Relaxed point defects in Mg2PtAl (P63/mmc)

Each is one defect in a periodic cell, named by the atoms that it adds and removes. Nearby atoms may have rearranged, and its site needn't be the most stable one. Unless it was free, the lattice is the bulk crystal's, which may come from another functional.

One Mg vacancy (Al14Mg27Pt14), relaxed in r2SCAN:
55
Lattice="-4.3516 0 8.6353 -6.5274 -3.7686 -8.6353 8.7032 -7.5372 0" pbc="T T T"
Al -0.014 -7.521 -6.565
Al -6.519 -3.784 -6.587
Pt -4.358 -5.04 -6.491
Mg -2.133 -6.344 -5.002
Mg 0.435 -9.814 -4.81
Mg 3.917 -9.794 -4.796
Mg -2.144 -8.91 -3.678
Mg -4.262 -4.929 -3.666
Mg 0.072 -5.004 -3.64
Al 0.057 -7.575 -2.346
Al 4.304 -7.561 -2.294
Al -4.347 -7.531 -2.284
Al -6.527 -3.715 -2.292
Pt -6.521 -6.253 -2.175
Pt -2.152 -6.299 -2.191
Pt -0.053 -10.08 -2.118
Pt 2.188 -6.223 -2.103
Al -2.13 -3.804 -2.076
Pt -4.304 -2.546 -2.087
Pt -0.003 -2.514 -2.145
Mg 2.164 -8.791 -0.92
Mg -2.16 -8.751 -0.751
Mg 0.039 -5.135 -0.702
Mg -8.715 -4.978 -0.706
Mg -4.383 -5.047 -0.734
Mg 4.403 -5.01 -0.74
Mg -2.231 -1.234 -0.701
Mg 0.066 -10.028 0.746
Mg 2.277 -6.339 0.709
Mg 6.514 -6.288 0.749
Mg -6.564 -6.235 0.714
Mg -0.045 -2.578 0.684
Mg -4.41 -2.508 0.734
Mg -2.193 -6.228 0.757
Pt -2.172 -8.785 1.977
Al 0.018 -7.522 2.073
Pt 0.005 -5.026 2.148
Pt 4.353 -5.017 2.14
Pt 2.202 -8.773 2.185
Pt -4.391 -5.009 2.166
Al 2.173 -3.78 2.16
Pt -2.165 -1.284 2.165
Al 4.418 -7.506 2.317
Al -2.182 -3.824 2.304
Al -6.593 -3.739 2.324
Mg 2.102 -6.297 3.634
Mg -4.353 -2.508 3.626
Mg 0.036 -2.44 3.625
Mg -2.18 -6.774 3.838
Mg 2.138 -8.879 4.998
Mg -0.117 -4.992 4.965
Mg -2.218 -1.202 4.994
Pt 2.145 -6.282 6.447
Al 4.295 -7.557 6.504
Al -2.172 -3.718 6.535

One Pt vacancy (Al14Mg28Pt13), relaxed in r2SCAN:
55
Lattice="-4.3516 0 8.6353 -6.5274 -3.7686 -8.6353 8.7032 -7.5372 0" pbc="T T T"
Al -0.009 -7.518 -6.472
Pt -4.361 -5.011 -6.477
Al -6.536 -3.784 -6.481
Mg -0.047 -10.068 -5.009
Mg -2.197 -6.27 -5.028
Mg -4.306 -2.552 -5.008
Mg -2.187 -8.77 -3.619
Mg 2.185 -8.793 -3.564
Mg -4.369 -5.039 -3.598
Mg -0.021 -5.027 -3.613
Pt 0.001 -10.048 -2.16
Al 0 -7.533 -2.156
Pt -6.528 -6.28 -2.156
Pt -2.176 -6.282 -2.161
Pt 2.177 -6.283 -2.153
Al -2.18 -3.771 -2.158
Pt -4.353 -2.51 -2.156
Pt -0.001 -2.513 -2.161
Al -4.355 -7.534 -2.14
Al 4.359 -7.532 -2.135
Al -6.531 -3.771 -2.138
Mg -2.173 -8.8 -0.742
Mg 2.182 -8.778 -0.688
Mg -8.72 -5.054 -0.717
Mg -4.365 -5.023 -0.702
Mg 0.019 -5.019 -0.717
Mg 4.334 -5.001 -0.712
Mg -2.153 -1.268 -0.708
Mg 0.045 -10.095 0.687
Mg -6.544 -6.275 0.707
Mg 2.182 -6.264 0.712
Mg 6.469 -6.301 0.685
Mg -2.167 -6.223 0.687
Mg -4.343 -2.509 0.705
Mg 0.006 -2.531 0.713
Pt 2.156 -8.812 2.157
Al 4.316 -7.552 2.161
Al 0.013 -7.54 2.153
Pt -4.326 -5.029 2.16
Pt -0.007 -5.041 2.161
Pt 4.367 -5.021 2.163
Al -6.493 -3.79 2.154
Al 2.175 -3.769 2.165
Al -2.17 -3.73 2.163
Pt -2.182 -1.23 2.158
Mg 2.184 -6.275 3.609
Mg -2.167 -6.223 3.633
Mg -4.351 -2.511 3.62
Mg 0.006 -2.527 3.614
Mg 2.176 -8.786 5.029
Mg 0.025 -5.029 5.03
Mg -2.161 -1.264 5.021
Al -2.176 -3.772 6.441
Al 4.355 -7.539 6.455
Pt 2.178 -6.281 6.476

One Al vacancy (Al13Mg28Pt14), relaxed in r2SCAN:
55
Lattice="-4.3516 0 8.6353 -6.5274 -3.7686 -8.6353 8.7032 -7.5372 0" pbc="T T T"
Al -0.029 -7.573 -6.478
Pt -4.271 -5.075 -6.488
Mg 0.223 -10.176 -5.068
Mg -4.547 -2.62 -5.058
Mg -2.167 -6.296 -5.023
Mg -2.082 -8.857 -3.672
Mg 2.161 -8.723 -3.576
Mg -4.299 -5.057 -3.611
Mg 0.007 -5.033 -3.594
Al -6.532 -3.779 -2.272
Pt -0.009 -10.059 -2.162
Al -4.334 -7.552 -2.21
Al 4.332 -7.532 -2.155
Pt -6.513 -6.289 -2.18
Pt -2.169 -6.28 -2.167
Al -2.183 -3.776 -2.168
Pt -4.373 -2.517 -2.178
Al 0.002 -7.519 -2.117
Pt 2.174 -6.272 -2.146
Pt -0.007 -2.519 -2.149
Mg -2.193 -8.744 -0.752
Mg -2.235 -1.294 -0.751
Mg 2.109 -8.875 -0.66
Mg 4.431 -5.06 -0.677
Mg -8.627 -5.035 -0.733
Mg -4.376 -5.028 -0.715
Mg -0.008 -4.941 -0.645
Mg -0.212 -10.16 0.742
Mg 6.712 -6.397 0.736
Mg -6.526 -6.304 0.703
Mg -2.181 -6.284 0.691
Mg 2.182 -6.295 0.678
Mg -4.355 -2.515 0.702
Mg -0.004 -2.274 0.733
Al -2.145 -3.788 2.145
Al 2.118 -3.782 2.144
Al -6.544 -3.739 2.138
Pt 2.213 -8.782 2.156
Pt -2.18 -8.699 2.153
Al 0.032 -7.578 2.156
Al 4.368 -7.493 2.177
Pt -0.01 -5.073 2.164
Pt -4.357 -5.034 2.152
Pt 4.313 -5.004 2.153
Pt -2.264 -1.316 2.154
Mg -2.176 -6.275 3.604
Mg 2.169 -6.269 3.626
Mg -4.375 -2.536 3.607
Mg -0.012 -2.314 3.576
Mg 2.112 -8.822 4.97
Mg -0.017 -4.963 4.99
Mg -2.256 -1.299 5.036
Al 4.334 -7.551 6.531
Pt 2.173 -6.295 6.473
Al -2.165 -3.778 6.512
